Relaxed structures: YRhAl5

One point defect at a time was put into YRhAl5: Al vacancy (12-fold site); Rh vacancy; He interstitial. The perfect cell has 56 atoms. Its lattice was held, and the atoms relaxed.

YRhAl5 (P4/mmm), relaxed in PBEsol:
{"group": "P4/mmm", "cell": {"a": 4.251, "c": 6.869}, "sites": [["Al", "1c", 0.5, 0.5, 0], ["Al", "4i", 0, 0.5, 0.3045], ["Rh", "1b", 0, 0, 0.5], ["Y", "1a", 0, 0, 0]]}

YRhAl5 (P4/mmm), relaxed in r2SCAN+rVV10+SOC:
{"group": "P4/mmm", "cell": {"a": 4.264, "c": 6.876}, "sites": [["Al", "1c", 0.5, 0.5, 0], ["Al", "4i", 0, 0.5, 0.3053], ["Rh", "1b", 0, 0, 0.5], ["Y", "1a", 0, 0, 0]]}

A neutral Al vacancy (12-fold site) in YRhAl5 (P4/mmm), 56-atom cell, relaxed in r2SCAN:
{"group": "I4/mmm", "cell": {"a": 12.084, "c": 13.776}, "sites": [["Al", "2b", 0, 0, 0.5], ["Al", "4c", 0, 0.5, 0], ["Al", "8h", 0.2477, 0.2477, 0], ["Al", "16m", 0.1251, 0.1251, 0.154], ["Al", "16m", 0.1256, 0.1256, 0.3476], ["Al", "32o", 0.1243, 0.3748, 0.1526], ["Rh", "16n", 0, 0.2502, 0.2511], ["Y", "8i", 0, 0.2494, 0], ["Y", "8j", 0, 0.2504, 0.5]]}

A neutral Al vacancy (12-fold site) in YRhAl5 (P4/mmm), 56-atom cell, relaxed in PBEsol:
{"group": "I4/mmm", "cell": {"a": 12.022, "c": 13.737}, "sites": [["Al", "2b", 0, 0, 0.5], ["Al", "4c", 0, 0.5, 0], ["Al", "8h", 0.2479, 0.2479, 0], ["Al", "16m", 0.1247, 0.1247, 0.1528], ["Al", "16m", 0.1255, 0.1255, 0.3479], ["Al", "32o", 0.1246, 0.3748, 0.1521], ["Rh", "16n", 0, 0.2501, 0.2508], ["Y", "8i", 0, 0.2501, 0], ["Y", "8j", 0, 0.2504, 0.5]]}

A neutral Al vacancy (12-fold site) in YRhAl5 (P4/mmm), 56-atom cell, relaxed in r2SCAN+rVV10+SOC:
{"group": "I4/mmm", "cell": {"a": 12.06, "c": 13.752}, "sites": [["Al", "2b", 0, 0, 0.5], ["Al", "4c", 0, 0.5, 0], ["Al", "8h", 0.2477, 0.2477, 0], ["Al", "16m", 0.1251, 0.1251, 0.1538], ["Al", "16m", 0.1256, 0.1256, 0.3477], ["Al", "32o", 0.1243, 0.3748, 0.1525], ["Rh", "16n", 0, 0.2502, 0.2511], ["Y", "8i", 0, 0.2494, 0], ["Y", "8j", 0, 0.2504, 0.5]]}

A neutral Rh vacancy in YRhAl5 (P4/mmm), 56-atom cell, relaxed in r2SCAN:
{"group": "I4/mmm", "cell": {"a": 12.084, "c": 13.776}, "sites": [["Al", "16m", 0.1208, 0.1208, 0.4024], ["Al", "16m", 0.1266, 0.1266, 0.0967], ["Al", "16n", 0, 0.2501, 0.25], ["Al", "32o", 0.1241, 0.3741, 0.4026], ["Rh", "2a", 0, 0, 0], ["Rh", "4c", 0, 0.5, 0], ["Rh", "8h", 0.2464, 0.2464, 0.5], ["Y", "4d", 0, 0.5, 0.25], ["Y", "4e", 0, 0, 0.2472], ["Y", "8f", 0.25, 0.25, 0.25]]}

A neutral Rh vacancy in YRhAl5 (P4/mmm), 56-atom cell, relaxed in PBEsol:
{"group": "I4/mmm", "cell": {"a": 12.022, "c": 13.737}, "sites": [["Al", "16m", 0.1205, 0.1205, 0.402], ["Al", "16m", 0.1267, 0.1267, 0.0971], ["Al", "16n", 0, 0.2501, 0.2497], ["Al", "32o", 0.1241, 0.374, 0.402], ["Rh", "2a", 0, 0, 0], ["Rh", "4c", 0, 0.5, 0], ["Rh", "8h", 0.2461, 0.2461, 0.5], ["Y", "4d", 0, 0.5, 0.25], ["Y", "4e", 0, 0, 0.2471], ["Y", "8f", 0.25, 0.25, 0.25]]}

A neutral Rh vacancy in YRhAl5 (P4/mmm), 56-atom cell, relaxed in r2SCAN+rVV10+SOC:
{"group": "I4/mmm", "cell": {"a": 12.06, "c": 13.752}, "sites": [["Al", "16m", 0.1207, 0.1207, 0.4024], ["Al", "16m", 0.1266, 0.1266, 0.0968], ["Al", "16n", 0, 0.25, 0.25], ["Al", "32o", 0.1241, 0.3741, 0.4025], ["Rh", "2a", 0, 0, 0], ["Rh", "4c", 0, 0.5, 0], ["Rh", "8h", 0.2464, 0.2464, 0.5], ["Y", "4d", 0, 0.5, 0.25], ["Y", "4e", 0, 0, 0.2471], ["Y", "8f", 0.25, 0.25, 0.25]]}

A neutral He interstitial in YRhAl5 (P4/mmm), 56-atom cell, relaxed in r2SCAN:
{"group": "I4/mmm", "cell": {"a": 12.084, "c": 13.776}, "sites": [["Al", "4d", 0, 0.5, 0.25], ["Al", "4e", 0, 0, 0.2484], ["Al", "8f", 0.25, 0.25, 0.25], ["Al", "16m", 0.1246, 0.1246, 0.4025], ["Al", "16m", 0.1297, 0.1297, 0.0972], ["Al", "32o", 0.1237, 0.375, 0.4026], ["He", "2a", 0, 0, 0], ["Rh", "8i", 0, 0.2522, 0], ["Rh", "8j", 0, 0.2494, 0.5], ["Y", "16n", 0, 0.2497, 0.2494]]}

A neutral He interstitial in YRhAl5 (P4/mmm), 56-atom cell, relaxed in PBEsol:
{"group": "I4/mmm", "cell": {"a": 12.022, "c": 13.737}, "sites": [["Al", "4d", 0, 0.5, 0.25], ["Al", "4e", 0, 0, 0.2481], ["Al", "8f", 0.25, 0.25, 0.25], ["Al", "16m", 0.1246, 0.1246, 0.402], ["Al", "16m", 0.1295, 0.1295, 0.0976], ["Al", "32o", 0.1237, 0.375, 0.4021], ["He", "2a", 0, 0, 0], ["Rh", "8i", 0, 0.2521, 0], ["Rh", "8j", 0, 0.2494, 0.5], ["Y", "16n", 0, 0.2497, 0.2494]]}

A neutral He interstitial in YRhAl5 (P4/mmm), 56-atom cell, relaxed in r2SCAN+rVV10+SOC:
{"group": "I4/mmm", "cell": {"a": 12.06, "c": 13.752}, "sites": [["Al", "4d", 0, 0.5, 0.25], ["Al", "4e", 0, 0, 0.2483], ["Al", "8f", 0.25, 0.25, 0.25], ["Al", "16m", 0.1246, 0.1246, 0.4024], ["Al", "16m", 0.1296, 0.1296, 0.0973], ["Al", "32o", 0.1237, 0.375, 0.4025], ["He", "2a", 0, 0, 0], ["Rh", "8i", 0, 0.2522, 0], ["Rh", "8j", 0, 0.2494, 0.5], ["Y", "16n", 0, 0.2497, 0.2494]]}
